Relaxed surfaces of TiPt2O6 (P42/mnm)

Miller indices refer to the conventional cell with roughly a = 4.6 Å, c = 9.3 Å. A slab's termination, or an adsorbate's site, needn't be the most stable one. Unless it was free, the lattice is the bulk crystal's, which may come from another functional.

A (110) slab (48 O, 16 Pt and 8 Ti atoms), relaxed in r2SCAN+U:
72
Lattice="6.4597 0 0 0 9.2847 0 0 0 26.8954" pbc="T T F"
O 0 3.096 7.341
O 0 6.189 7.341
O 0 0 7.372
Ti 0 4.642 8.306
O 2.032 4.642 8.318
O 4.428 4.642 8.318
O 1.997 1.469 8.561
O 4.463 1.469 8.561
Pt 0 1.551 8.587
Pt 3.23 3.095 8.575
Pt 3.23 6.19 8.575
Pt 0 7.733 8.587
O 1.997 7.816 8.561
O 4.463 7.816 8.561
Ti 3.23 0 8.811
O 0 3.175 9.805
O 0 6.109 9.805
O 0 0 9.867
O 3.23 0 10.645
O 3.23 3.136 10.594
O 3.23 6.149 10.594
Ti 0 0 11.794
O 1.245 1.508 11.83
O 5.214 1.508 11.83
Pt 0 3.092 11.77
O 1.262 4.642 11.78
O 5.198 4.642 11.78
Pt 0 6.193 11.77
O 1.245 7.777 11.83
O 5.214 7.777 11.83
Pt 3.23 1.578 11.874
Ti 3.23 4.642 11.874
Pt 3.23 7.706 11.874
O 3.23 0 13.126
O 3.23 3.16 13.104
O 3.23 6.125 13.104
O 0 0 13.769
O 0 3.16 13.792
O 0 6.125 13.792
Pt 0 1.578 15.021
Ti 0 4.642 15.021
Pt 0 7.706 15.021
Ti 3.23 0 15.101
O 1.985 1.508 15.066
O 4.475 1.508 15.066
Pt 3.23 3.092 15.125
O 1.968 4.642 15.115
O 4.491 4.642 15.115
Pt 3.23 6.193 15.125
O 1.985 7.777 15.066
O 4.475 7.777 15.066
O 0 0 16.25
O 0 3.136 16.301
O 0 6.149 16.301
O 3.23 0 17.028
O 3.23 3.175 17.09
O 3.23 6.109 17.09
Ti 0 0 18.084
O 1.233 1.469 18.334
O 5.227 1.469 18.334
Pt 3.23 1.551 18.308
Pt 0 3.095 18.32
Pt 0 6.19 18.32
Pt 3.23 7.733 18.308
O 1.233 7.816 18.334
O 5.227 7.816 18.334
O 1.198 4.642 18.578
Ti 3.23 4.642 18.59
O 5.262 4.642 18.578
O 3.23 0 19.523
O 3.23 3.096 19.554
O 3.23 6.189 19.554

A (210) slab (60 O, 20 Pt and 10 Ti atoms), relaxed in r2SCAN+U with the first 36 atoms held:
90
Lattice="9.2847 0 0 0 10.2137 0 0 0 25.4771" pbc="T T F"
Pt 1.56 1.021 10.81
Ti 4.642 1.021 10.81
Pt 7.725 1.021 10.81
O 1.493 2.905 11.438
O 4.642 2.897 11.435
O 7.791 2.905 11.438
O 0 7.546 11.664
O 3.149 7.543 11.673
O 6.136 7.543 11.673
Ti 0 4.085 11.832
Pt 3.083 4.085 11.832
Pt 6.202 4.085 11.832
O 0 0.625 11.999
O 3.149 0.628 11.991
O 6.136 0.628 11.991
O 1.493 5.266 12.225
O 4.642 5.274 12.228
O 7.791 5.266 12.225
Pt 1.56 7.15 12.853
Ti 4.642 7.15 12.853
Pt 7.725 7.15 12.853
O 1.493 9.033 13.481
O 4.642 9.025 13.478
O 7.791 9.033 13.481
O 0 3.46 13.707
O 3.149 3.458 13.715
O 6.136 3.458 13.715
Ti 0 0 13.874
Pt 3.083 0 13.874
Pt 6.202 0 13.874
O 0 6.753 14.042
O 3.149 6.756 14.033
O 6.136 6.756 14.033
O 1.493 1.18 14.268
O 4.642 1.189 14.271
O 7.791 1.18 14.268
O 1.501 1.015 7.228
O 7.783 1.015 7.228
O 4.642 1.076 7.202
O 0 5.517 7.626
O 3.095 5.486 7.594
O 6.19 5.486 7.594
Ti 0 1.843 7.801
Pt 3.079 2.112 7.788
Pt 6.206 2.112 7.788
O 1.466 3.28 8.094
O 4.642 3.287 8.127
O 7.819 3.28 8.094
Ti 4.642 5.224 8.536
Pt 1.552 5.111 8.773
Pt 7.733 5.111 8.773
O 4.642 7.132 9.174
O 1.486 7.049 9.318
O 7.799 7.049 9.318
O 0 1.422 9.643
O 3.129 1.453 9.617
O 6.156 1.453 9.617
Pt 3.084 8.217 9.731
Pt 6.201 8.217 9.731
Ti 0 8.093 9.929
O 0 4.747 9.992
O 3.148 4.753 9.965
O 6.137 4.753 9.965
O 4.642 9.44 10.019
O 1.456 9.385 10.086
O 7.829 9.385 10.086
Pt 1.558 3.052 14.896
Pt 7.727 3.052 14.896
Ti 4.642 2.97 15.146
O 1.474 4.922 15.616
O 7.811 4.922 15.616
Ti 0 6.112 15.744
O 0 9.468 15.665
O 3.188 9.596 15.739
O 6.096 9.596 15.739
O 4.642 4.863 15.84
O 0 2.641 16.05
O 3.105 2.634 16.069
O 6.179 2.634 16.069
Pt 3.091 6.077 16.056
Pt 6.194 6.077 16.056
O 1.461 7.233 16.497
O 7.824 7.233 16.497
O 4.642 7.148 16.685
Pt 1.568 9.153 16.873
Pt 7.717 9.153 16.873
Ti 4.642 9.009 17.099
O 0 9.07 18.052
O 3.127 9.051 18.094
O 6.158 9.051 18.094

A (112) slab (48 O, 16 Pt and 8 Ti atoms), relaxed in r2SCAN+U:
72
Lattice="6.4597 0 0 0 11.3108 0 0 0 24.7109" pbc="T T F"
O 2.01 8.414 7.4
O 0.094 10.23 7.391
O 0.037 6.396 7.532
Pt 0.087 8.294 7.544
O 4.619 8.403 7.551
O 4.872 4.321 7.89
O 0.978 3.762 8.205
Pt 5.679 2.631 8.28
O 2.843 5.753 8.268
Ti 2.914 3.981 8.44
Ti 3.274 9.24 8.369
O 3.741 2.045 8.521
Pt 6.32 5.254 9.074
O 2.149 10.771 9.061
O 0.238 1.3 9.184
O 4.581 10.672 9.228
Pt 0.126 10.714 9.282
O 0.17 8.737 9.424
Pt 3.368 0.725 10.042
O 3.073 8.306 10.004
Pt 3.147 6.327 10.134
O 5.129 6.516 10.071
O 3.247 4.33 10.239
O 1.167 6.291 10.244
O 6.371 3.95 10.794
O 2.052 2.04 10.881
O 4.57 1.926 11.097
Ti 0.082 2.037 11.051
Ti 6.423 7.574 11.06
O 0.085 0.044 11.215
O 3.1 10.927 11.731
O 5.19 8.893 11.792
Pt 3.272 3.223 11.897
O 1.214 8.821 11.922
Pt 3.206 8.914 11.918
O 3.314 6.924 12.05
O 6.386 6.467 12.613
Pt 0.034 4.476 12.745
O 2.025 4.57 12.741
Pt 6.427 10.167 12.766
O 0.14 2.463 12.933
O 4.51 4.497 12.871
O 3.155 2.035 13.448
Ti 3.158 0.043 13.612
O 5.13 0.153 13.566
Ti 3.276 5.817 13.603
O 1.188 0.04 13.783
O 3.328 9.44 13.869
O 2.072 7.099 14.419
O 6.453 9.061 14.425
Pt 0.093 7.064 14.529
Pt 6.331 1.354 14.621
O 4.571 6.874 14.593
O 0.167 5.084 14.659
O 3.07 4.653 15.239
Pt 3.114 2.677 15.381
O 5.119 2.718 15.435
O 3.002 0.78 15.48
O 1.091 2.619 15.602
Pt 3.379 8.136 15.59
O 5.958 0.035 16.142
Ti 0.325 9.41 16.223
Ti 6.425 4.15 16.294
O 0.396 7.637 16.396
Pt 4.02 10.759 16.383
O 2.262 9.629 16.458
O 4.828 9.07 16.774
O 5.08 4.987 17.113
Pt 3.153 5.096 17.119
O 3.203 6.994 17.132
O 3.146 3.16 17.272
O 1.229 4.976 17.263

A (111) slab (48 O, 16 Pt and 8 Ti atoms), relaxed in r2SCAN+U with the first 27 atoms held:
72
Lattice="6.4597 0 0 3.2298 9.8305 0 0 0 27.2448" pbc="T T F"
O 3.23 1.261 11.443
Ti 3.23 7.708 11.584
O 6.46 4.325 11.724
O 4.474 9.119 12.075
O 8.445 9.119 12.075
Pt 6.46 9.181 12.096
O 3.23 4.082 12.425
Pt 6.46 0.789 12.597
O 6.46 7.296 12.767
O 1.253 2.262 13.109
Ti 3.23 2.262 13.109
O 5.207 2.262 13.109
O 3.23 7.059 13.451
Pt 6.46 3.735 13.622
O 3.23 0.443 13.794
Pt 3.23 5.174 14.122
O 5.215 5.237 14.144
O 7.704 5.237 14.144
O 6.46 0.199 14.494
Ti 6.46 6.647 14.634
O 3.23 3.264 14.775
Pt 3.23 8.12 15.147
O 5.215 8.057 15.125
O 7.704 8.057 15.125
O 6.46 3.02 15.475
Pt 6.46 9.558 15.647
O 3.23 6.235 15.818
O 3.23 9.236 7.41
O 5.154 7.514 8.01
O 7.765 7.514 8.01
Pt 3.23 7.423 8.128
O 6.46 2.306 8.361
Ti 6.46 8.564 8.609
O 3.23 5.58 8.687
O 2.005 0.403 8.972
O 4.455 0.403 8.972
Pt 6.46 0.481 9.061
O 6.46 5.167 9.411
Pt 3.23 1.848 9.597
Ti 6.46 3.406 9.816
O 3.23 8.44 9.763
O 2.004 3.382 9.944
O 4.455 3.382 9.944
O 6.46 8.093 10.433
Pt 3.23 4.85 10.493
O 6.46 1.554 10.767
Pt 6.46 6.186 11.093
O 4.481 6.301 11.103
O 8.439 6.301 11.103
Ti 6.46 1.101 16.203
O 1.976 1.189 16.162
O 4.484 1.189 16.162
O 6.46 6.004 16.492
Pt 3.23 2.609 16.743
O 3.23 9.209 16.783
Pt 6.46 4.147 17.181
O 2.005 4.149 17.287
O 4.455 4.149 17.287
Ti 3.23 5.624 17.547
O 6.46 8.93 17.571
O 6.46 2.298 17.809
O 4.474 6.849 18.35
O 8.445 6.849 18.35
Pt 6.46 6.969 18.257
O 3.23 1.643 18.501
O 6.46 5.113 18.882
Pt 3.23 8.179 19.185
Ti 6.46 9.771 19.237
Pt 6.46 1.162 19.293
O 6.46 8.011 19.904
O 4.483 9.625 19.869
O 8.437 9.625 19.869
